Relaxed surfaces of MgCuSn (F-43m)

Miller indices refer to the conventional cell with roughly a = 6.2 Å. A slab's termination, or an adsorbate's site, needn't be the most stable one. Unless it was free, the lattice is the bulk crystal's, which may come from another functional.

A (331) slab (6 Cu, 6 Mg and 6 Sn atoms), relaxed in RPBE with the first 8 atoms held:
18
Lattice="4.4656 0 0 2.2328 9.7326 0 0 0 22.2886" pbc="T T F"
Mg 2.233 3.586 9.333
Sn 2.233 0.512 10.058
Cu 2.233 8.708 10.42
Mg 4.466 7.171 10.782
Sn 4.466 4.098 11.507
Cu 2.233 2.561 11.869
Mg 4.466 1.024 12.231
Sn 2.233 7.684 12.955
Sn 4.465 2.912 7.289
Cu 2.235 1.559 7.587
Mg 2.237 9.608 7.887
Sn 2.23 6.672 8.512
Cu 4.467 5.147 8.869
Cu 4.468 6.191 13.262
Mg 2.237 4.65 13.656
Sn 2.232 1.821 14.561
Mg 4.467 8.578 14.643
Cu 4.468 0.328 14.732

A (331) slab (6 Cu, 6 Mg and 6 Sn atoms), relaxed in RPBE with the first 9 atoms held:
18
Lattice="4.4656 0 0 2.2328 9.7326 0 0 0 22.2886" pbc="T T F"
Sn 4.465 2.912 6.039
Cu 2.235 1.559 6.337
Mg 2.237 9.608 6.637
Sn 2.23 6.672 7.262
Cu 4.467 5.147 7.619
Mg 2.233 3.586 8.083
Sn 2.233 0.512 8.808
Cu 2.233 8.708 9.17
Mg 4.466 7.171 9.532
Sn 4.465 4.1 10.282
Cu 2.234 2.539 10.653
Mg 4.467 1.043 10.982
Sn 2.233 7.601 11.768
Cu 4.467 6.153 12.035
Mg 2.236 4.601 12.452
Sn 2.233 1.778 13.33
Mg 4.467 8.541 13.417
Cu 4.468 0.279 13.475

A (331) slab (6 Cu, 6 Mg and 6 Sn atoms), relaxed in RPBE with the first 9 atoms held:
18
Lattice="4.4656 0 0 2.2328 9.7326 0 0 0 22.2886" pbc="T T F"
Cu 4.468 0.328 6.306
Mg 4.467 8.578 6.396
Sn 2.232 1.821 6.478
Mg 2.237 4.65 7.383
Cu 4.468 6.191 7.777
Sn 2.233 7.684 8.083
Mg 4.466 1.024 8.808
Cu 2.233 2.561 9.17
Sn 4.466 4.098 9.532
Mg 4.466 7.118 10.42
Cu 2.233 8.678 10.608
Sn 2.23 0.524 10.995
Mg 2.236 3.772 11.666
Cu 4.469 5.203 12.284
Sn 2.232 6.745 12.655
Mg 2.234 9.665 13.142
Cu 2.235 1.64 13.399
Sn 4.466 2.95 13.733

A (331) slab with S added as an adsorbate (12 Cu, 12 Mg, 1 S and 12 Sn atoms), relaxed in RPBE with the first 18 atoms held:
37
Lattice="8.9312 0 0 2.2328 9.7326 0 0 0 22.2886" pbc="T T F"
Sn 4.465 2.912 6.039
Sn 8.931 2.912 6.039
Cu 2.235 1.559 6.337
Cu 6.701 1.559 6.337
Mg 2.237 9.608 6.637
Mg 6.702 9.608 6.637
Sn 2.23 6.672 7.262
Sn 6.695 6.672 7.262
Cu 4.467 5.147 7.619
Cu 8.932 5.147 7.619
Mg 2.233 3.586 8.083
Mg 6.698 3.586 8.083
Sn 2.233 0.512 8.808
Sn 6.698 0.512 8.808
Cu 2.233 8.708 9.17
Cu 6.698 8.708 9.17
Mg 4.466 7.171 9.532
Mg 8.931 7.171 9.532
Sn 4.462 4.089 10.196
Sn 8.935 4.114 10.341
Cu 6.689 2.595 10.73
Cu 2.242 2.579 10.754
Mg 4.485 1.038 10.982
Mg 8.911 1.041 10.967
Sn 2.216 7.61 11.676
Sn 6.717 7.628 11.683
Cu 4.473 6.121 11.894
Cu 8.93 6.076 12.079
Mg 2.419 4.603 12.781
Mg 6.518 4.592 12.807
Sn 2.225 1.433 13.246
Sn 6.715 1.539 13.272
Cu 0.022 0.025 13.412
Cu 4.45 0.035 13.432
Mg 8.935 8.29 13.571
Mg 4.465 8.005 13.773
S 4.462 5.453 14.155

A (331) slab with S added as an adsorbate (12 Cu, 12 Mg, 1 S and 12 Sn atoms), relaxed in RPBE with the first 18 atoms held:
37
Lattice="8.9312 0 0 2.2328 9.7326 0 0 0 22.2886" pbc="T T F"
Sn 4.465 2.912 6.039
Sn 8.931 2.912 6.039
Cu 2.235 1.559 6.337
Cu 6.701 1.559 6.337
Mg 2.237 9.608 6.637
Mg 6.702 9.608 6.637
Sn 2.23 6.672 7.262
Sn 6.695 6.672 7.262
Cu 4.467 5.147 7.619
Cu 8.932 5.147 7.619
Mg 2.233 3.586 8.083
Mg 6.698 3.586 8.083
Sn 2.233 0.512 8.808
Sn 6.698 0.512 8.808
Cu 2.233 8.708 9.17
Cu 6.698 8.708 9.17
Mg 4.466 7.171 9.532
Mg 8.931 7.171 9.532
Sn 4.466 4.119 10.248
Sn 8.929 4.077 10.282
Cu 2.23 2.545 10.636
Cu 6.698 2.532 10.632
Mg 4.46 1.035 10.993
Mg 8.935 0.971 11.239
Sn 2.224 7.516 11.575
Cu 4.469 6.181 12.029
Cu 8.922 6.165 12.031
Sn 6.7 7.65 12.001
Mg 6.688 4.601 12.433
Mg 2.237 4.581 12.474
Sn 2.305 1.733 13.264
Sn 6.625 1.734 13.256
Cu 4.467 0.149 13.492
Mg 4.196 8.394 13.793
Mg 9.195 8.403 13.788
Cu 8.93 0.595 13.979
S 2.229 8.445 15.271

A (331) slab (12 Cu, 12 Mg and 12 Sn atoms), relaxed in RPBE with the first 18 atoms held:
36
Lattice="8.9312 0 0 2.2328 9.7326 0 0 0 22.2886" pbc="T T F"
Sn 4.465 2.912 6.039
Sn 8.931 2.912 6.039
Cu 2.235 1.559 6.337
Cu 6.701 1.559 6.337
Mg 2.237 9.608 6.637
Mg 6.702 9.608 6.637
Sn 2.23 6.672 7.262
Sn 6.695 6.672 7.262
Cu 4.467 5.147 7.619
Cu 8.932 5.147 7.619
Mg 2.233 3.586 8.083
Mg 6.698 3.586 8.083
Sn 2.233 0.512 8.808
Sn 6.698 0.512 8.808
Cu 2.233 8.708 9.17
Cu 6.698 8.708 9.17
Mg 4.466 7.171 9.532
Mg 8.931 7.171 9.532
Sn 4.461 4.081 10.259
Sn 8.926 4.059 10.273
Cu 2.225 2.504 10.664
Cu 6.702 2.502 10.667
Mg 4.463 1.036 11.001
Mg 8.934 0.986 11.137
Sn 2.23 7.453 11.594
Sn 6.697 7.612 11.858
Cu 4.477 6.158 12.014
Cu 8.915 6.156 12.017
Mg 2.225 4.579 12.415
Mg 6.696 4.617 12.39
Mg 9.136 8.787 13.138
Mg 4.257 8.766 13.158
Sn 2.421 1.882 13.443
Sn 6.508 1.901 13.441
Cu 4.468 0.175 13.458
Cu 8.93 0.857 13.781
